Relaxed crystal structures

Zn5Te4S (Imm2), relaxed in HSEsol:
{"group": "Imm2", "cell": {"a": 4.198, "b": 21.029, "c": 5.906}, "sites": [["Zn", "2a", 0, 0, 0], ["Zn", "4d", 0, 0.2006, 0.0512], ["Zn", "4d", 0, 0.4111, 0.0527], ["Te", "4d", 0, 0.0953, 0.2885], ["Te", "4d", 0, 0.3047, 0.2909], ["S", "2b", 0, 0.5, 0.2917]]}

Zn29GeTe24S6 (C2), relaxed in HSEsol:
{"group": "C2", "cell": {"a": 21.402, "b": 17.675, "c": 8.494, "beta": 101.49}, "sites": [["Ge", "2a", 0, -0.0113, 0], ["Zn", "2a", 0, 0.3346, 0], ["Zn", "2a", 0, 0.6665, 0], ["Zn", "2b", 0, 0.0005, 0.5], ["Zn", "2b", 0, 0.3354, 0.5], ["Zn", "2b", 0, 0.6637, 0.5], ["S", "4c", -0.0002, 0.2666, 0.2508], ["S", "4c", -0.0004, 0.5966, 0.2484], ["S", "4c", 0.0002, 0.9237, 0.2807], ["Te", "4c", 0.094, 0.1007, 0.0468], ["Te", "4c", 0.0959, 0.43, 0.0479], ["Te", "4c", 0.0948, 0.7641, 0.0474], ["Te", "4c", 0.095, 0.0984, 0.5474], ["Te", "4c", 0.0959, 0.4309, 0.5477], ["Te", "4c", 0.0971, 0.757, 0.5484], ["Zn", "4c", 0.0888, 0.1869, 0.2975], ["Zn", "4c", 0.0891, 0.5175, 0.2937], ["Zn", "4c", 0.0897, 0.8474, 0.3025], ["Zn", "4c", 0.0891, 0.1869, 0.7911], ["Zn", "4c", 0.0899, 0.5174, 0.7955], ["Zn", "4c", 0.089, 0.847, 0.7866], ["Zn", "4c", 0.1977, 0.0162, 0.0977], ["Zn", "4c", 0.2016, 0.3508, 0.1007], ["Zn", "4c", 0.2001, 0.6838, 0.0998], ["Zn", "4c", 0.1994, 0.0169, 0.6008], ["Zn", "4c", 0.2015, 0.3513, 0.6007], ["Zn", "4c", 0.2029, 0.6797, 0.6016], ["Te", "4c", 0.1959, 0.2651, 0.348], ["Te", "4c", 0.1962, 0.5964, 0.3459], ["Te", "4c", 0.194, 0.9312, 0.3476], ["Te", "4c", 0.1962, 0.2653, 0.8478], ["Te", "4c", 0.1974, 0.5959, 0.8509], ["Te", "4c", 0.1936, 0.9302, 0.8461]]}

Zn29PtTe24S6 (C2), relaxed in HSEsol:
{"group": "C2", "cell": {"a": 21.363, "b": 17.543, "c": 8.478, "beta": 101.36}, "sites": [["Pt", "2a", 0, -0.0164, 0], ["Zn", "2a", 0, 0.3329, 0], ["Zn", "2a", 0, 0.6667, 0], ["Zn", "2b", 0, 0.0014, 0.5], ["Zn", "2b", 0, 0.3327, 0.5], ["Zn", "2b", 0, 0.6664, 0.5], ["S", "4c", -0.0001, 0.2643, 0.2496], ["S", "4c", -0.0006, 0.5979, 0.2496], ["S", "4c", 0.0003, 0.9328, 0.2593], ["Te", "4c", 0.0899, 0.0923, 0.0445], ["Te", "4c", 0.0952, 0.4301, 0.0473], ["Te", "4c", 0.0948, 0.7646, 0.047], ["Te", "4c", 0.0957, 0.0973, 0.547], ["Te", "4c", 0.0952, 0.4299, 0.5471], ["Te", "4c", 0.0954, 0.7632, 0.5481], ["Zn", "4c", 0.0878, 0.1825, 0.291], ["Zn", "4c", 0.0883, 0.5175, 0.2939], ["Zn", "4c", 0.0888, 0.8516, 0.2956], ["Zn", "4c", 0.088, 0.1823, 0.7957], ["Zn", "4c", 0.0896, 0.5174, 0.7944], ["Zn", "4c", 0.0882, 0.8519, 0.7929], ["Zn", "4c", 0.1984, 0.0163, 0.0995], ["Zn", "4c", 0.2007, 0.3504, 0.1001], ["Zn", "4c", 0.2, 0.6841, 0.0998], ["Zn", "4c", 0.201, 0.017, 0.5999], ["Zn", "4c", 0.1998, 0.3485, 0.6001], ["Zn", "4c", 0.2009, 0.6833, 0.6014], ["Te", "4c", 0.1945, 0.2631, 0.3452], ["Te", "4c", 0.1948, 0.5979, 0.3475], ["Te", "4c", 0.196, 0.93, 0.3483], ["Te", "4c", 0.1947, 0.263, 0.8494], ["Te", "4c", 0.1968, 0.5971, 0.8491], ["Te", "4c", 0.1951, 0.9309, 0.847]]}

Zn29PtTe24S6 (C2), no spin, relaxed in HSEsol:
{"group": "C2", "cell": {"a": 21.533, "b": 17.421, "c": 8.445, "beta": 101.36}, "sites": [["Pt", "2a", 0, -0.021, 0], ["Zn", "2a", 0, 0.3313, 0], ["Zn", "2a", 0, 0.6693, 0], ["Zn", "2b", 0, 0.0076, 0.5], ["Zn", "2b", 0, 0.3294, 0.5], ["Zn", "2b", 0, 0.6695, 0.5], ["S", "4c", -0.0003, 0.2606, 0.2466], ["S", "4c", 0.0004, 0.5997, 0.2507], ["S", "4c", 0.0003, 0.938, 0.26], ["Te", "4c", 0.0948, 0.085, 0.0477], ["Te", "4c", 0.0944, 0.4298, 0.0472], ["Te", "4c", 0.0944, 0.7679, 0.047], ["Te", "4c", 0.0976, 0.0981, 0.5484], ["Te", "4c", 0.0941, 0.4285, 0.5467], ["Te", "4c", 0.0947, 0.7676, 0.5472], ["Zn", "4c", 0.0881, 0.1795, 0.2862], ["Zn", "4c", 0.0883, 0.518, 0.2946], ["Zn", "4c", 0.0896, 0.8571, 0.2944], ["Zn", "4c", 0.0889, 0.1793, 0.8022], ["Zn", "4c", 0.0872, 0.5175, 0.7929], ["Zn", "4c", 0.089, 0.8571, 0.7944], ["Zn", "4c", 0.2047, 0.0181, 0.1032], ["Zn", "4c", 0.1997, 0.3505, 0.1003], ["Zn", "4c", 0.199, 0.6863, 0.0992], ["Zn", "4c", 0.2027, 0.018, 0.6003], ["Zn", "4c", 0.1984, 0.3472, 0.5988], ["Zn", "4c", 0.1994, 0.6863, 0.6001], ["Te", "4c", 0.194, 0.2616, 0.3438], ["Te", "4c", 0.1938, 0.5992, 0.3472], ["Te", "4c", 0.1988, 0.9302, 0.3494], ["Te", "4c", 0.1945, 0.2619, 0.8505], ["Te", "4c", 0.1923, 0.5991, 0.846], ["Te", "4c", 0.1974, 0.9318, 0.8483]]}

Zn30GeTe24S5 (C2), relaxed in HSEsol:
{"group": "C2", "cell": {"a": 21.399, "b": 17.63, "c": 8.49, "beta": 101.27}, "sites": [["Ge", "2a", 0, 0.0048, 0], ["S", "2a", 0, 0.3344, 0], ["S", "2a", 0, 0.6663, 0], ["S", "2b", 0, -0.0015, 0.5], ["S", "2b", 0, 0.3351, 0.5], ["S", "2b", 0, 0.6663, 0.5], ["Zn", "4c", 0.0005, 0.065, 0.2584], ["Zn", "4c", 0.0003, 0.4027, 0.2498], ["Zn", "4c", -0.0001, 0.7346, 0.2496], ["Zn", "4c", 0.0946, 0.915, 0.0482], ["Zn", "4c", 0.0884, 0.2533, 0.044], ["Zn", "4c", 0.0892, 0.5866, 0.0447], ["Zn", "4c", 0.089, 0.9195, 0.5449], ["Zn", "4c", 0.0893, 0.2554, 0.5449], ["Zn", "4c", 0.089, 0.5865, 0.5442], ["Te", "4c", 0.1958, 1.0017, 0.0972], ["Te", "4c", 0.1953, 0.3337, 0.0981], ["Te", "4c", 0.1959, 0.6663, 0.0986], ["Te", "4c", 0.1946, 0.0004, 0.5975], ["Te", "4c", 0.1962, 0.3347, 0.5991], ["Te", "4c", 0.1961, 0.6657, 0.5991], ["Te", "4c", 0.0943, 0.1677, 0.2988], ["Te", "4c", 0.0957, 0.4994, 0.2976], ["Te", "4c", 0.0957, 0.8305, 0.3004], ["Te", "4c", 0.0939, 0.1675, 0.7952], ["Te", "4c", 0.0949, 0.4996, 0.7974], ["Te", "4c", 0.0958, 0.8307, 0.7964], ["Zn", "4c", 0.1986, 0.0871, 0.3503], ["Zn", "4c", 0.2013, 0.42, 0.3506], ["Zn", "4c", 0.2015, 0.7515, 0.3522], ["Zn", "4c", 0.1986, 0.0877, 0.8478], ["Zn", "4c", 0.2003, 0.4201, 0.8514], ["Zn", "4c", 0.2017, 0.7517, 0.8511]]}

Zn30OTe24S5 (C2), relaxed in HSEsol:
{"group": "C2", "cell": {"a": 21.366, "b": 17.52, "c": 8.371, "beta": 101.34}, "sites": [["O", "2a", 0, -0.0017, 0], ["S", "2a", 0, 0.3321, 0], ["S", "2a", 0, 0.6681, 0], ["S", "2b", 0, 0.0034, 0.5], ["S", "2b", 0, 0.3307, 0.5], ["S", "2b", 0, 0.6689, 0.5], ["Zn", "4c", 0.0001, 0.0604, 0.2144], ["Zn", "4c", -0.0007, 0.4011, 0.25], ["Zn", "4c", 0.0001, 0.7383, 0.2501], ["Zn", "4c", 0.0782, 0.9312, 0.0393], ["Zn", "4c", 0.0894, 0.2523, 0.0442], ["Zn", "4c", 0.0882, 0.5869, 0.0435], ["Zn", "4c", 0.0873, 0.923, 0.5428], ["Zn", "4c", 0.0865, 0.247, 0.5433], ["Zn", "4c", 0.0883, 0.5879, 0.5441], ["Te", "4c", 0.1932, -0.0008, 0.098], ["Te", "4c", 0.1952, 0.3329, 0.0974], ["Te", "4c", 0.1944, 0.6672, 0.0967], ["Te", "4c", 0.1966, -0.0002, 0.5965], ["Te", "4c", 0.1931, 0.3296, 0.5965], ["Te", "4c", 0.1934, 0.67, 0.5969], ["Te", "4c", 0.094, 0.1606, 0.292], ["Te", "4c", 0.0942, 0.4988, 0.2976], ["Te", "4c", 0.0939, 0.8374, 0.2917], ["Te", "4c", 0.094, 0.1602, 0.8015], ["Te", "4c", 0.0961, 0.4986, 0.7969], ["Te", "4c", 0.0935, 0.8379, 0.8013], ["Zn", "4c", 0.2031, 0.088, 0.3504], ["Zn", "4c", 0.1996, 0.419, 0.3518], ["Zn", "4c", 0.1993, 0.7561, 0.3467], ["Zn", "4c", 0.2023, 0.0856, 0.8518], ["Zn", "4c", 0.2018, 0.4186, 0.8486], ["Zn", "4c", 0.1987, 0.7565, 0.852]]}

Zn29SiTe24S6 (P1), relaxed in HSEsol:
{"group": "P1", "cell": {"a": 8.365, "b": 17.46, "c": 13.971, "alpha": 51.25, "beta": 81.33, "gamma": 89.99}, "sites": [["Si", "1a", 0.9005, 0.8473, 0.3953], ["Zn", "1a", 0.3999, 0.8206, 0.4002], ["Zn", "1a", 0.9, 0.145, 0.4009], ["Zn", "1a", 0.3996, 0.1394, 0.4012], ["Zn", "1a", 0.8999, 0.4853, 0.4017], ["Zn", "1a", 0.3991, 0.4883, 0.4023], ["Zn", "1a", 0.0087, 0.0126, -0.0313], ["Zn", "1a", 0.5011, 0.0044, -0.0068], ["Zn", "1a", 0.0003, 0.3309, 0.002], ["Zn", "1a", 0.4989, 0.3314, 0.0012], ["Zn", "1a", -0.0012, 0.6645, 0.006], ["Zn", "1a", 0.497, 0.6657, 0.0082], ["Zn", "1a", 0.1052, 0.2224, 0.5848], ["Zn", "1a", 0.5986, 0.2155, 0.5993], ["Zn", "1a", 0.0925, 0.5594, 0.6001], ["Zn", "1a", 0.6073, 0.5597, 0.5988], ["Zn", "1a", 0.0915, 0.8757, 0.6056], ["Zn", "1a", 0.6061, 0.8756, 0.6048], ["Zn", "1a", 0.7849, 0.59, 0.8555], ["Zn", "1a", 0.2934, 0.6049, 0.827], ["Zn", "1a", 0.7944, 0.9398, 0.818], ["Zn", "1a", 0.2961, 0.9396, 0.8186], ["Zn", "1a", 0.7963, 0.2766, 0.8177], ["Zn", "1a", 0.2958, 0.2817, 0.8139], ["Zn", "1a", 0.2069, 0.4268, 0.1783], ["Zn", "1a", 0.6999, 0.419, 0.1934], ["Zn", "1a", 0.2011, 0.7694, 0.1759], ["Zn", "1a", 0.7112, 0.77, 0.1741], ["Zn", "1a", 0.2048, 0.0959, 0.1708], ["Zn", "1a", 0.71, 0.0964, 0.1707], ["Te", "1a", 0.9621, 0.0167, 0.1514], ["Te", "1a", 0.4538, 0.0014, 0.186], ["Te", "1a", 0.9518, 0.3297, 0.1942], ["Te", "1a", 0.4506, 0.3267, 0.1958], ["Te", "1a", 0.952, 0.6695, 0.1925], ["Te", "1a", 0.4512, 0.6734, 0.1941], ["Te", "1a", 0.0547, 0.2037, 0.7879], ["Te", "1a", 0.547, 0.1952, 0.8047], ["Te", "1a", 0.0441, 0.5215, 0.8174], ["Te", "1a", 0.5467, 0.5216, 0.8163], ["Te", "1a", 0.047, 0.8547, 0.8117], ["Te", "1a", 0.5469, 0.8548, 0.8108], ["Te", "1a", 0.8389, 0.7667, 0.6453], ["Te", "1a", 0.3469, 0.7886, 0.612], ["Te", "1a", 0.8488, 0.1247, 0.6052], ["Te", "1a", 0.3488, 0.1233, 0.6038], ["Te", "1a", 0.8481, 0.4632, 0.6073], ["Te", "1a", 0.3484, 0.4708, 0.6048], ["Te", "1a", 0.1558, 0.4067, 0.3847], ["Te", "1a", 0.6485, 0.4001, 0.3979], ["Te", "1a", 0.1378, 0.7453, 0.3886], ["Te", "1a", 0.6676, 0.7454, 0.3877], ["Te", "1a", 0.1472, 0.0577, 0.3915], ["Te", "1a", 0.6574, 0.0581, 0.391], ["S", "1a", 0.7426, 0.5878, 0.0236], ["S", "1a", 0.2498, 0.5955, 0.0042], ["S", "1a", 0.7518, 0.9353, -0.0092], ["S", "1a", 0.2527, 0.9345, -0.0082], ["S", "1a", 0.7505, 0.2646, -0.0032], ["S", "1a", 0.2509, 0.2642, -0.0027]]}

Zn30OTe23S6 (P1), relaxed in HSEsol:
{"group": "P1", "cell": {"a": 8.33, "b": 17.473, "c": 13.763, "alpha": 50.58, "beta": 81.23, "gamma": 90}, "sites": [["Zn", "1a", 0.9005, 0.8473, 0.3953], ["Zn", "1a", 0.4009, 0.8459, 0.3944], ["Zn", "1a", 0.9015, 0.1832, 0.3938], ["Zn", "1a", 0.4121, 0.2233, 0.3474], ["Zn", "1a", 0.902, 0.505, 0.3878], ["Zn", "1a", 0.4002, 0.5092, 0.397], ["Zn", "1a", 0.0005, 0.0297, -0.0053], ["Zn", "1a", 0.5001, 0.028, -0.0047], ["Zn", "1a", -0.0013, 0.3626, -0.0021], ["Zn", "1a", 0.4929, 0.3666, 0.0269], ["Zn", "1a", -0.0012, 0.6814, 0.0031], ["Zn", "1a", 0.5001, 0.6923, -0.0059], ["Zn", "1a", 0.1031, 0.2455, 0.5997], ["Zn", "1a", 0.5961, 0.2436, 0.5972], ["Zn", "1a", 0.0985, 0.5803, 0.5894], ["Zn", "1a", 0.6031, 0.5751, 0.5972], ["Zn", "1a", 0.1079, 0.9224, 0.5882], ["Zn", "1a", 0.5966, 0.9233, 0.5865], ["Zn", "1a", 0.7961, 0.6426, 0.8096], ["Zn", "1a", 0.2959, 0.6374, 0.8127], ["Zn", "1a", 0.7966, 0.966, 0.8194], ["Zn", "1a", 0.2936, 0.9702, 0.8112], ["Zn", "1a", 0.7886, 0.3043, 0.8223], ["Zn", "1a", 0.2974, 0.3035, 0.825], ["Zn", "1a", 0.253, 0.439, 0.1724], ["Zn", "1a", 0.6596, 0.4395, 0.1718], ["Zn", "1a", 0.2067, 0.7915, 0.1686], ["Zn", "1a", 0.7061, 0.7884, 0.175], ["Zn", "1a", 0.206, 0.1269, 0.1733], ["Zn", "1a", 0.7063, 0.1275, 0.1723], ["Te", "1a", 0.953, 0.0326, 0.1849], ["Te", "1a", 0.4533, 0.0315, 0.1848], ["Te", "1a", 0.9534, 0.3681, 0.1837], ["O", "1a", 0.4548, 0.3678, 0.1785], ["Te", "1a", 0.9532, 0.6931, 0.1851], ["Te", "1a", 0.453, 0.695, 0.185], ["Te", "1a", 0.0474, 0.2232, 0.809], ["Te", "1a", 0.5465, 0.2208, 0.8062], ["Te", "1a", 0.0464, 0.5561, 0.7997], ["Te", "1a", 0.549, 0.5517, 0.8095], ["Te", "1a", 0.0465, 0.8788, 0.8105], ["Te", "1a", 0.5474, 0.886, 0.805], ["Te", "1a", 0.8496, 0.8315, 0.5976], ["Te", "1a", 0.349, 0.8246, 0.601], ["Te", "1a", 0.8492, 0.1534, 0.6078], ["Te", "1a", 0.3492, 0.1584, 0.591], ["Te", "1a", 0.8502, 0.4851, 0.5972], ["Te", "1a", 0.3475, 0.4868, 0.6045], ["Te", "1a", 0.1631, 0.4251, 0.3792], ["Te", "1a", 0.6457, 0.4248, 0.379], ["Te", "1a", 0.1526, 0.7654, 0.3818], ["Te", "1a", 0.6536, 0.7615, 0.389], ["Te", "1a", 0.1642, 0.11, 0.3786], ["Te", "1a", 0.6457, 0.111, 0.3776], ["S", "1a", 0.7398, 0.6147, 0.0015], ["S", "1a", 0.2576, 0.6138, 0.0018], ["S", "1a", 0.7511, 0.9582, -0.0029], ["S", "1a", 0.2502, 0.9614, -0.0096], ["S", "1a", 0.7417, 0.2982, 0.0001], ["S", "1a", 0.2556, 0.2981, 0.0019]]}

Zn30PtTe24S5 (C2), relaxed in HSEsol:
{"group": "C2", "cell": {"a": 21.444, "b": 17.676, "c": 8.422, "beta": 101.38}, "sites": [["Pt", "2a", 0, 0.0093, 0], ["S", "2a", 0, 0.3339, 0], ["S", "2a", 0, 0.6666, 0], ["S", "2b", 0, -0.0021, 0.5], ["S", "2b", 0, 0.3334, 0.5], ["S", "2b", 0, 0.6663, 0.5], ["Zn", "4c", 0, 0.0725, 0.2677], ["Zn", "4c", 0.0001, 0.4028, 0.2504], ["Zn", "4c", 0, 0.7355, 0.2506], ["Zn", "4c", 0.0877, 0.9192, 0.0435], ["Zn", "4c", 0.0886, 0.2543, 0.044], ["Zn", "4c", 0.0888, 0.5869, 0.0441], ["Zn", "4c", 0.0899, 0.9189, 0.5447], ["Zn", "4c", 0.0896, 0.2548, 0.5444], ["Zn", "4c", 0.089, 0.5867, 0.5442], ["Te", "4c", 0.1948, -0.0008, 0.097], ["Te", "4c", 0.1955, 0.3331, 0.0975], ["Te", "4c", 0.1954, 0.6661, 0.0975], ["Te", "4c", 0.1951, -0.0001, 0.5975], ["Te", "4c", 0.196, 0.3338, 0.598], ["Te", "4c", 0.1954, 0.6661, 0.5976], ["Te", "4c", 0.096, 0.1665, 0.2976], ["Te", "4c", 0.0955, 0.499, 0.2974], ["Te", "4c", 0.0953, 0.8317, 0.2973], ["Te", "4c", 0.096, 0.1666, 0.7976], ["Te", "4c", 0.0952, 0.499, 0.7974], ["Te", "4c", 0.0953, 0.8316, 0.7973], ["Zn", "4c", 0.2008, 0.0856, 0.3492], ["Zn", "4c", 0.2009, 0.4198, 0.3497], ["Zn", "4c", 0.2006, 0.7525, 0.35], ["Zn", "4c", 0.2007, 0.0859, 0.8511], ["Zn", "4c", 0.2008, 0.4202, 0.8508], ["Zn", "4c", 0.2007, 0.7526, 0.8503]]}

Zn30OTe24S5 (Cm), relaxed in HSEsol:
{"group": "Cm", "cell": {"a": 21.752, "b": 12.537, "c": 11.702, "beta": 105.62}, "sites": [["O", "2a", 0, 0, -0.0019], ["S", "2a", 0, 0, 0.5008], ["S", "4b", -0.0001, 0.3281, 0.0027], ["S", "4b", 0, 0.3319, 0.5], ["Zn", "2a", 0.0781, 0, 0.9358], ["Zn", "2a", 0.0891, 0, 0.4252], ["Zn", "4b", 0.0878, 0.3336, 0.9257], ["Zn", "4b", 0.0876, 0.3314, 0.4209], ["Zn", "2a", 0.9221, 0, 0.8571], ["Zn", "2a", 0.9105, 0, 0.3368], ["Zn", "4b", 0.9121, 0.3335, 0.8381], ["Zn", "4b", 0.9124, 0.3315, 0.3331], ["Te", "2a", 0.192, 0, 0.0972], ["Te", "2a", 0.1957, 0, 0.5967], ["Te", "4b", 0.1953, 0.3335, 0.0979], ["Te", "4b", 0.1937, 0.3307, 0.5969], ["Te", "2a", 0.8076, 0, 0.9013], ["Te", "2a", 0.8047, 0, 0.405], ["Te", "4b", 0.8043, 0.3332, 0.9021], ["Te", "4b", 0.8066, 0.331, 0.4036], ["Zn", "4b", 0.0001, 0.1414, 0.0928], ["Zn", "4b", -0.0001, 0.1663, 0.6058], ["Zn", "2a", -0.0009, 0.5, 0.1015], ["Zn", "2a", 0.0008, 0.5, 0.6038], ["Te", "4b", 0.0938, 0.1637, 0.2901], ["Te", "4b", 0.0935, 0.1628, 0.8016], ["Te", "2a", 0.0944, 0.5, 0.2949], ["Te", "2a", 0.0964, 0.5, 0.7968], ["Te", "4b", 0.9063, 0.1632, 0.1963], ["Te", "4b", 0.9063, 0.1631, 0.7081], ["Te", "2a", 0.9034, 0.5, 0.199], ["Te", "2a", 0.9056, 0.5, 0.7018], ["Zn", "4b", 0.2018, 0.1668, 0.2324], ["Zn", "4b", 0.1991, 0.1645, 0.7331], ["Zn", "2a", 0.2009, 0.5, 0.2315], ["Zn", "2a", 0.2018, 0.5, 0.7285], ["Zn", "4b", 0.7988, 0.1654, 0.029], ["Zn", "4b", 0.8001, 0.1659, 0.5354], ["Zn", "2a", 0.7965, 0.5, 0.0281], ["Zn", "2a", 0.8006, 0.5, 0.5291]]}

Zn30OTe24S5 (P1), relaxed in HSEsol:
{"group": "P1", "cell": {"a": 8.389, "b": 17.527, "c": 13.814, "alpha": 50.65, "beta": 81.26, "gamma": 90.1}, "sites": [["Zn", "1a", 0.8997, 0.8165, 0.4012], ["Zn", "1a", 0.3991, 0.8122, 0.4006], ["Zn", "1a", 0.8984, 0.1496, 0.3955], ["Zn", "1a", 0.4018, 0.1469, 0.4], ["Zn", "1a", 0.9047, 0.4852, 0.3958], ["Zn", "1a", 0.4, 0.4891, 0.3922], ["Zn", "1a", 0.0229, 0.9878, -0.0039], ["Zn", "1a", 0.4271, -0.0009, -0.0041], ["Zn", "1a", 0.0013, 0.3324, -0.0054], ["Zn", "1a", 0.5008, 0.3309, -0.0026], ["Zn", "1a", 0.0015, 0.6674, -0.0037], ["Zn", "1a", 0.5014, 0.669, -0.0043], ["Zn", "1a", 0.1024, 0.2183, 0.5923], ["Zn", "1a", 0.6007, 0.2202, 0.5899], ["Zn", "1a", 0.0983, 0.5507, 0.5922], ["Zn", "1a", 0.603, 0.5494, 0.5963], ["Zn", "1a", 0.1041, 0.8848, 0.5976], ["Zn", "1a", 0.598, 0.8856, 0.5984], ["Zn", "1a", 0.7952, 0.6064, 0.8193], ["Zn", "1a", 0.2951, 0.6054, 0.8192], ["Zn", "1a", 0.7979, 0.9402, 0.8221], ["Zn", "1a", 0.2882, 0.9387, 0.839], ["Zn", "1a", 0.7957, 0.2635, 0.8238], ["Zn", "1a", 0.2947, 0.2737, 0.8159], ["Zn", "1a", 0.2078, 0.4288, 0.1726], ["Zn", "1a", 0.7066, 0.4296, 0.173], ["Zn", "1a", 0.209, 0.7815, 0.1537], ["Zn", "1a", 0.7126, 0.7664, 0.1694], ["Zn", "1a", 0.2058, 0.0937, 0.1755], ["Zn", "1a", 0.7092, 0.0911, 0.1688], ["Te", "1a", 0.9596, 0.998, 0.183], ["Te", "1a", 0.4483, 0.9965, 0.185], ["Te", "1a", 0.9532, 0.335, 0.1847], ["Te", "1a", 0.4538, 0.3326, 0.1884], ["Te", "1a", 0.9595, 0.6713, 0.1849], ["Te", "1a", 0.4513, 0.6761, 0.1821], ["Te", "1a", 0.0528, 0.1847, 0.8088], ["Te", "1a", 0.5423, 0.186, 0.8072], ["Te", "1a", 0.0479, 0.5252, 0.8037], ["Te", "1a", 0.5488, 0.5235, 0.8073], ["Te", "1a", 0.0532, 0.8602, 0.8081], ["Te", "1a", 0.5441, 0.8622, 0.8089], ["Te", "1a", 0.8474, 0.7937, 0.6091], ["Te", "1a", 0.3491, 0.7918, 0.6065], ["Te", "1a", 0.8477, 0.1266, 0.6032], ["Te", "1a", 0.3473, 0.1222, 0.6103], ["Te", "1a", 0.8462, 0.4527, 0.61], ["Te", "1a", 0.348, 0.4598, 0.6044], ["Te", "1a", 0.1556, 0.4029, 0.3849], ["Te", "1a", 0.6535, 0.4062, 0.3835], ["Te", "1a", 0.1511, 0.7366, 0.3823], ["Te", "1a", 0.6554, 0.7337, 0.3883], ["Te", "1a", 0.1526, 0.0681, 0.387], ["Te", "1a", 0.6534, 0.0667, 0.3826], ["S", "1a", 0.7507, 0.5989, -0.0038], ["S", "1a", 0.252, 0.5981, -0.0042], ["S", "1a", 0.7641, 0.933, -0.0041], ["O", "1a", 0.2421, 0.928, -0.0038], ["S", "1a", 0.7507, 0.2612, -0.0038], ["S", "1a", 0.2512, 0.2628, -0.0042]]}

Zn35OTe27S7 (P1), relaxed in HSEsol:
{"group": "P1", "cell": {"a": 10.171, "b": 18.05, "c": 11.019, "alpha": 77.63, "beta": 72.12, "gamma": 68.22}, "sites": [["Zn", "1a", 0, 0, 0], ["Zn", "1a", 0.1409, 0.2838, -0.0049], ["Zn", "1a", 0.2878, 0.5712, -0.005], ["Zn", "1a", 0.4416, 0.8586, -0.0075], ["Zn", "1a", 0.5706, 0.1417, -0.0076], ["Zn", "1a", 0.7141, 0.4271, -0.0047], ["Zn", "1a", 0.8595, 0.7192, -0.009], ["Zn", "1a", 0.8871, 0.997, 0.4388], ["Zn", "1a", 0.0354, 0.2699, 0.396], ["Zn", "1a", 0.1822, 0.5571, 0.3954], ["Zn", "1a", 0.3245, 0.8434, 0.396], ["Zn", "1a", 0.4556, 0.1244, 0.4009], ["Zn", "1a", 0.6114, 0.4074, 0.4006], ["Zn", "1a", 0.7537, 0.7017, 0.3958], ["Zn", "1a", 0.0699, 0.0414, 0.5967], ["Zn", "1a", 0.2753, 0.3248, 0.5927], ["Zn", "1a", 0.4116, 0.614, 0.5928], ["Zn", "1a", 0.5425, 0.9059, 0.5904], ["Zn", "1a", 0.7287, 0.1546, 0.5949], ["Zn", "1a", 0.8439, 0.4693, 0.593], ["Zn", "1a", 0.9812, 0.7591, 0.5935], ["Zn", "1a", 0.7939, 0.9739, 0.772], ["Zn", "1a", 0.9144, 0.2395, 0.8191], ["Zn", "1a", 0.061, 0.5276, 0.8166], ["Zn", "1a", 0.2051, 0.8144, 0.8177], ["Zn", "1a", 0.3404, 0.0976, 0.8119], ["Zn", "1a", 0.4915, 0.3808, 0.813], ["Zn", "1a", 0.6336, 0.6711, 0.8149], ["Zn", "1a", 0.239, 0.0745, 0.1729], ["Zn", "1a", 0.386, 0.3572, 0.1711], ["Zn", "1a", 0.5329, 0.6437, 0.1727], ["Zn", "1a", 0.6811, 0.9341, 0.1639], ["Zn", "1a", 0.8119, 0.2135, 0.1751], ["Zn", "1a", 0.9573, 0.5034, 0.1707], ["Zn", "1a", 0.1035, 0.7933, 0.1751], ["Te", "1a", 0.9825, 0.0655, 0.1989], ["Te", "1a", 0.1278, 0.3539, 0.1853], ["Te", "1a", 0.2738, 0.6426, 0.1859], ["Te", "1a", 0.4221, 0.928, 0.1859], ["Te", "1a", 0.5533, 0.2081, 0.1877], ["Te", "1a", 0.7025, 0.4938, 0.1886], ["Te", "1a", 0.8498, 0.7852, 0.1841], ["Te", "1a", 0.0897, 0.0927, 0.7998], ["Te", "1a", 0.2397, 0.3803, 0.8043], ["Te", "1a", 0.3838, 0.6677, 0.804], ["Te", "1a", 0.5378, 0.9563, 0.7966], ["Te", "1a", 0.6729, 0.232, 0.7954], ["Te", "1a", 0.812, 0.5239, 0.8046], ["Te", "1a", 0.9531, 0.8193, 0.7983], ["O", "1a", 0.8691, 0.0401, 0.6023], ["Te", "1a", 0.0174, 0.3215, 0.6052], ["Te", "1a", 0.1546, 0.6118, 0.6038], ["Te", "1a", 0.2842, 0.9023, 0.6042], ["Te", "1a", 0.4535, 0.1766, 0.603], ["Te", "1a", 0.5868, 0.4664, 0.6038], ["Te", "1a", 0.7221, 0.7579, 0.6038], ["Te", "1a", 0.2035, 0.1213, 0.3946], ["Te", "1a", 0.3609, 0.4108, 0.384], ["Te", "1a", 0.505, 0.6984, 0.3847], ["Te", "1a", 0.6566, 0.9851, 0.386], ["Te", "1a", 0.7885, 0.2593, 0.394], ["Te", "1a", 0.9324, 0.5554, 0.3848], ["Te", "1a", 0.0676, 0.8496, 0.3917], ["S", "1a", 0.7629, 0.0134, -0.0216], ["S", "1a", 0.8961, 0.2956, -0.003], ["S", "1a", 0.0426, 0.5859, -0.007], ["S", "1a", 0.1942, 0.8709, -0.0059], ["S", "1a", 0.3237, 0.1535, -0.0081], ["S", "1a", 0.4719, 0.4382, -0.0075], ["S", "1a", 0.6187, 0.726, -0.0058]]}
